Relaxed point defects in RhCu3Be4 (P4/mmm)

Each is one defect in a periodic cell, named by the atoms that it adds and removes. Nearby atoms may have rearranged, and its site needn't be the most stable one. Unless it was free, the lattice is the bulk crystal's, which may come from another functional.

One interstitial H atom (Be16Cu12HRh4), relaxed in r2SCAN with the lattice free:
33
Lattice="-5.4266 -5.3751 0 0 10.7503 0 0 26.8756 -5.4631" pbc="T T T"
Be -3.87 17.455 -4.118
Be -1.392 20.148 -4.118
Be -4.064 20.159 -4.118
H -0.014 22.687 -4.118
Be -4.061 22.821 -4.118
Be -1.585 22.83 -4.118
Be -4.064 25.523 -4.118
Be -1.391 25.534 -4.118
Be -1.394 28.197 -4.118
Cu -0.014 18.805 -2.772
Rh -0.014 21.507 -2.757
Cu -0.014 24.189 -2.754
Cu -2.737 10.724 -2.721
Cu -2.736 13.446 -2.732
Cu -2.718 16.099 -2.721
Rh -0.014 16.117 -2.749
Cu -2.72 18.821 -2.732
Be -4.103 4.012 -1.39
Be -4.08 6.724 -1.377
Be -1.376 6.724 -1.395
Be -4.103 9.388 -1.382
Be -1.352 9.388 -1.39
Be -4.08 12.099 -1.395
Be -1.376 12.099 -1.377
Be -1.352 14.763 -1.382
Cu -2.718 -0.027 -0.051
Cu -2.737 5.349 -0.051
Cu -2.72 2.696 -0.04
Cu -0.014 2.68 0
Rh -0.014 5.382 -0.015
Cu -2.736 8.071 -0.04
Cu -0.014 8.063 -0.018
Rh -0.014 10.742 -0.023
